Relaxed structures from a DFT study of the gas-phase ligand exchange Si(CH3)4 + AlH3 → SiH(CH3)3 + AlH2(CH3)

They can include metastable forms and fragments. Learned potentials proposed many of the starting structures.

The products' complex (1 Al, 4 C, 15 H and 1 Si atoms, singlet), relaxed in ωB97X-D3(BJ):
21
pbc="F F F"
C 2.204 -0.41 -1.15
H 2.609 0.591 -0.94
H 2.093 -0.515 -2.24
H 2.944 -1.154 -0.811
Si 0.578 -0.678 -0.276
C 0.729 -0.395 1.555
H -0.246 -0.481 2.057
H 1.408 -1.148 1.987
H 1.145 0.601 1.77
C -0.19 -2.312 -0.717
H 0.475 -3.134 -0.402
H -0.343 -2.397 -1.804
H -1.161 -2.44 -0.218
C -1.347 2.619 0.724
H -0.694 3.262 0.11
H -0.802 2.363 1.647
H -2.209 3.241 1.025
Al -1.967 1.041 -0.26
H -0.296 0.418 -0.875
H -2.539 1.195 -1.741
H -2.39 -0.266 0.559
